Relaxed structures: Pnma NaMgF3(001) on Fd-3m La2Zr2O7(110)

2 cells of NaMgF3(001) on 1 of La2Zr2O7(110), with [010] along [1-10]; the film is strained by +1.0% and −0.9% in the plane and +0.2% along its normal. The learned potential PET-MAD placed the film on the substrate, for up to three pairs of terminations. DFT then relaxed up to 6 Å on each side of the interface, with the rest of the substrate held and the rest of the film rigid, and the same atoms of each slab alone.

The interface (84 F, 20 La, 28 Mg, 28 Na, 70 O and 20 Zr atoms), relaxed in r2SCAN+rVV10:
250
Lattice="7.6252 0 0 0 10.7837 0 0 0 51.84" pbc="T T F"
O 1.7 8.136 6.752
O 5.925 8.134 6.757
La 3.809 9.623 6.98
Zr 0 9.255 7.077
O 1.493 0.008 7.304
O 6.132 0.007 7.303
O 3.814 0.68 8.625
O 0 2.134 8.846
O 3.813 5.228 8.835
La 1.927 6.744 8.757
La 5.697 6.744 8.752
O 3.81 8.34 8.791
Zr 1.81 1.202 8.92
Zr 5.815 1.199 8.92
O 0 5.549 8.904
O 0.003 8.571 8.91
O 2.254 2.711 10.297
O 5.368 2.712 10.293
O 1.597 10.747 10.443
O 6.027 10.748 10.444
Zr 3.811 4.118 10.603
La 7.624 4.053 10.598
La 3.812 9.314 10.833
Zr 0 9.361 10.823
O 2.242 5.39 11.107
O 5.381 5.387 11.112
O 1.597 8.108 11.085
O 6.028 8.105 11.081
O 3.813 0 12.642
La 1.906 1.348 12.642
La 5.719 1.348 12.642
O 0 2.696 12.642
O 3.813 3.158 12.642
O 0 5.854 12.642
Zr 1.906 6.74 12.642
Zr 5.719 6.74 12.642
O 3.813 7.626 12.642
O 0 10.322 12.642
O 2.233 5.392 14.222
O 5.392 5.392 14.222
O 1.579 8.088 14.222
O 6.046 8.088 14.222
La 0 4.044 14.549
Zr 3.813 4.044 14.549
Zr 0 9.436 14.549
La 3.813 9.436 14.549
O 1.579 0 14.876
O 6.046 0 14.876
O 2.233 2.696 14.876
O 5.392 2.696 14.876
O 3.813 0.462 16.455
Zr 1.906 1.348 16.455
Zr 5.719 1.348 16.455
O 0 2.234 16.455
O 3.813 4.93 16.455
O 0 5.392 16.455
La 1.906 6.74 16.455
La 5.719 6.74 16.455
O 3.813 8.088 16.455
O 0 8.55 16.455
O 1.579 0 18.035
O 6.046 0 18.035
O 2.233 2.696 18.035
O 5.392 2.696 18.035
La 0 4.044 18.361
Zr 3.813 4.044 18.361
Zr 0 9.436 18.361
La 3.813 9.436 18.361
O 2.233 5.392 18.688
O 5.392 5.392 18.688
O 1.579 8.088 18.688
O 6.046 8.088 18.688
O 3.813 0 20.268
La 1.906 1.348 20.268
La 5.719 1.348 20.268
O 0 2.696 20.268
O 3.813 3.158 20.268
O 0 5.854 20.268
Zr 1.906 6.74 20.268
Zr 5.719 6.74 20.268
O 3.813 7.626 20.268
O 0 10.322 20.268
O 1.576 8.167 21.75
O 6.053 8.174 21.737
O 2.253 5.461 21.88
O 5.37 5.459 21.877
La 3.817 9.218 22.067
Zr 0.001 9.376 22.118
Zr 3.812 4.133 22.263
La 7.621 4.139 22.252
O 1.656 0.008 22.457
O 5.971 0.008 22.459
O 2.195 2.775 22.488
O 5.428 2.775 22.49
Zr 1.816 1.333 23.919
Zr 5.809 1.331 23.922
O 7.621 8.376 24.019
O -0.001 2.24 24.099
O 3.81 5.075 24.148
O 7.623 5.473 24.134
O 3.816 8.199 24.168
La 1.963 6.575 24.39
La 5.658 6.564 24.424
O 3.812 1.12 24.502
O 1.43 10.736 25.336
O 6.192 10.737 25.341
Zr -0.001 9.295 25.753
La 3.81 9.835 25.886
O 1.661 8.173 26.431
O 5.964 8.169 26.435
F 1.972 5.282 27.019
F 5.65 5.281 27.01
F 7.623 3.398 27.688
Na 0.004 6.451 27.664
F 2.458 10.721 27.698
F 5.162 10.718 27.701
Na 0 1.077 27.95
Na 3.808 6.325 27.968
F 7.624 9.63 28.015
Mg 1.827 3.799 28.221
Mg 5.794 3.8 28.219
F 3.811 3.59 28.302
Mg 1.874 8.985 28.345
Mg 5.749 8.983 28.346
Na 3.811 1.361 28.523
F 3.811 8.539 28.456
F 1.703 2.074 29.239
F 5.92 2.073 29.239
F 1.414 7.373 29.306
F 6.207 7.369 29.304
F 1.573 4.687 29.878
F 6.043 4.686 29.877
F 1.711 9.944 30.079
F 5.913 9.941 30.081
F 3.81 6.166 30.33
F 3.812 0.806 30.593
Mg 1.898 0.916 30.931
Mg 5.726 0.914 30.931
Na 7.619 3.412 30.905
Mg 1.892 6.333 30.9
Mg 5.728 6.334 30.9
Na 0.003 8.718 30.896
Na 3.811 9.262 30.95
Na 3.814 3.927 31.011
F -0.001 1.126 31.294
F 7.623 6.449 31.464
F 2.243 2.572 31.962
F 5.383 2.57 31.962
F 2.296 7.919 31.995
F 5.323 7.916 31.996
F 2.305 5.237 32.5
F 5.316 5.235 32.499
F 2.225 10.694 32.603
F 5.398 10.693 32.603
F 7.623 3.804 33.086
F 7.623 9.195 33.086
Na 3.812 1.23 33.514
Na 3.812 6.622 33.514
Mg 1.905 3.64 33.587
Mg 5.718 3.639 33.587
Mg 1.905 9.031 33.587
Mg 5.718 9.031 33.587
Na 7.623 0.655 33.662
Na 7.623 6.047 33.662
F 3.813 3.477 34.089
F 3.813 8.869 34.089
F 1.523 2.031 34.638
F 6.101 2.031 34.639
F 1.523 7.423 34.638
F 6.101 7.423 34.639
F 1.525 4.726 35.176
F 6.098 4.726 35.176
F 1.525 10.118 35.176
F 6.098 10.118 35.176
F 3.812 0.784 35.726
F 3.812 6.176 35.726
Mg 1.904 0.943 36.227
Mg 5.718 0.943 36.227
Na 0 3.352 36.153
Mg 1.904 6.335 36.227
Mg 5.718 6.335 36.227
Na 0 8.743 36.153
Na 3.813 3.926 36.3
Na 3.813 9.318 36.3
F 7.623 1.104 36.729
F 7.623 6.496 36.729
F 5.334 2.549 37.279
F 2.283 2.553 37.277
F 2.283 7.945 37.277
F 5.334 7.941 37.279
F 2.284 5.248 37.815
F 5.333 5.246 37.813
F 2.284 10.64 37.815
F 5.333 10.638 37.813
F 7.623 3.804 38.364
F 7.623 9.195 38.364
Na 3.812 1.23 38.792
Na 3.812 6.622 38.792
Na 7.623 0.655 38.94
Mg 1.905 3.64 38.865
Mg 5.718 3.639 38.866
Na 7.623 6.047 38.94
Mg 1.905 9.031 38.865
Mg 5.718 9.031 38.866
F 3.813 3.477 39.367
F 3.813 8.869 39.367
F 1.523 2.031 39.916
F 6.101 2.031 39.917
F 1.523 7.423 39.916
F 6.101 7.423 39.917
F 6.094 4.749 40.463
F 1.526 4.75 40.463
F 1.526 10.142 40.463
F 6.094 10.141 40.463
F 3.812 0.79 41.066
F 3.812 6.182 41.066
Mg 1.904 0.964 41.543
Mg 5.721 0.964 41.542
Na 0 3.403 41.469
Na 3.813 3.944 41.534
Mg 1.904 6.356 41.543
Mg 5.721 6.356 41.542
Na 0 8.795 41.469
Na 3.813 9.336 41.534
F -0.001 1.158 42.045
F -0.001 6.55 42.045
F 2.212 2.669 42.458
F 5.408 2.667 42.461
F 2.212 8.061 42.458
F 5.408 8.059 42.461
F 2.173 5.28 43.185
F 5.45 5.28 43.184
F 2.173 10.672 43.185
F 5.45 10.672 43.184
Mg 1.967 3.56 44.131
Mg 5.658 3.561 44.132
F 0 3.93 44.134
Mg 1.967 8.952 44.131
Mg 5.658 8.953 44.132
F 0 9.322 44.134
Na 7.624 0.914 44.307
Na 7.624 6.306 44.307
Na 3.811 0.941 44.566
Na 3.811 6.333 44.566
F 3.812 3.903 44.725
F 3.812 9.295 44.725
F 1.824 1.941 45.095
F 5.801 1.943 45.095
F 1.824 7.333 45.095
F 5.801 7.335 45.095

The strained slab of Pnma NaMgF3(001) alone (84 F, 28 Mg and 28 Na atoms), relaxed in r2SCAN+rVV10:
140
Lattice="7.6252 0 0 0 10.7837 0 0 0 32" pbc="T T F"
F 1.983 5.362 7.138
F 5.642 5.362 7.138
F 1.984 10.753 7.137
F 5.641 10.753 7.137
F 0 3.399 7.494
F -0.001 8.791 7.494
Na 0 0.973 7.66
Na 0 6.367 7.66
Na 3.812 0.99 7.911
Na 3.813 6.381 7.911
F 3.812 3.377 8.105
Mg 1.843 3.738 8.085
Mg 5.782 3.737 8.085
F 3.812 8.768 8.106
Mg 1.843 9.129 8.085
Mg 5.781 9.129 8.085
F 1.632 2.027 9.048
F 5.992 2.026 9.048
F 1.631 7.419 9.049
F 5.992 7.418 9.048
F 1.592 4.632 9.762
F 6.03 4.63 9.763
F 1.592 10.024 9.761
F 6.031 10.022 9.762
F 3.812 0.745 10.182
F 3.812 6.137 10.182
Mg 1.907 0.941 10.683
Mg 5.717 0.94 10.683
Na 0 3.352 10.69
Na 3.814 3.887 10.743
Mg 1.907 6.333 10.684
Mg 5.717 6.332 10.683
Na 0.001 8.745 10.69
Na 3.814 9.278 10.742
F 0 1.119 11.162
F -0.001 6.511 11.163
F 2.285 2.553 11.756
F 5.339 2.551 11.757
F 2.285 7.945 11.756
F 5.339 7.943 11.757
F 2.277 5.274 12.317
F 5.348 5.273 12.316
F 2.276 10.666 12.317
F 5.348 10.665 12.316
F -0.001 3.815 12.858
F -0.001 9.207 12.858
Na 3.814 1.241 13.286
Na 3.814 6.633 13.286
Na 0 0.666 13.434
Mg 1.907 3.651 13.359
Mg 5.719 3.651 13.36
Na 0 6.058 13.434
Mg 1.907 9.043 13.359
Mg 5.719 9.043 13.36
F 3.814 3.489 13.861
F 3.814 8.88 13.861
F 1.525 2.042 14.41
F 6.103 2.043 14.412
F 1.525 7.434 14.41
F 6.103 7.435 14.412
F 1.526 4.738 14.948
F 6.1 4.738 14.949
F 1.526 10.13 14.948
F 6.1 10.129 14.949
F 3.814 0.796 15.499
F 3.814 6.188 15.499
Na 0.002 3.363 15.925
Na 0.002 8.755 15.925
Mg 1.906 0.955 15.999
Mg 5.72 0.955 15.999
Mg 1.906 6.347 15.999
Mg 5.72 6.346 15.999
Na 3.815 3.938 16.072
Na 3.815 9.33 16.072
F -0.001 1.116 16.501
F -0.001 6.508 16.501
F 2.285 2.565 17.049
F 2.285 7.957 17.049
F 5.336 2.561 17.052
F 5.336 7.953 17.052
F 2.286 5.26 17.587
F 5.335 5.257 17.586
F 5.335 10.649 17.586
F 2.286 10.652 17.587
F -0.001 3.815 18.136
F -0.001 9.207 18.136
Na 3.814 1.241 18.565
Mg 1.907 3.651 18.638
Mg 5.719 3.651 18.638
Na 3.814 6.633 18.565
Mg 1.907 9.043 18.638
Mg 5.719 9.043 18.638
Na 0 0.666 18.713
Na 0 6.058 18.713
F 3.814 3.489 19.139
F 3.814 8.88 19.139
F 1.525 2.042 19.688
F 6.103 2.043 19.69
F 1.525 7.434 19.688
F 6.103 7.435 19.69
F 1.528 4.762 20.235
F 6.096 4.761 20.235
F 1.528 10.154 20.235
F 6.096 10.153 20.235
F 3.814 0.802 20.838
F 3.814 6.194 20.838
Na 0.002 3.415 21.241
Na 0.002 8.807 21.241
Mg 1.905 0.976 21.315
Mg 5.723 0.976 21.315
Na 3.814 3.956 21.307
Mg 1.905 6.368 21.315
Mg 5.723 6.368 21.315
Na 3.814 9.348 21.307
F 0.001 1.17 21.817
F 0.001 6.562 21.817
F 2.214 2.681 22.23
F 5.41 2.679 22.233
F 2.214 8.073 22.23
F 5.41 8.071 22.233
F 2.175 5.291 22.957
F 5.452 5.292 22.956
F 2.175 10.683 22.957
F 5.452 10.683 22.956
Mg 1.969 3.571 23.903
Mg 5.66 3.573 23.904
F 0.002 3.942 23.906
Mg 1.969 8.963 23.903
Mg 5.66 8.964 23.904
F 0.002 9.333 23.906
Na 0.001 0.926 24.079
Na 0.001 6.318 24.079
Na 3.813 0.952 24.338
Na 3.813 6.344 24.338
F 3.814 3.915 24.497
F 3.814 9.307 24.497
F 1.826 1.953 24.867
F 5.803 1.955 24.867
F 1.826 7.345 24.867
F 5.803 7.346 24.867
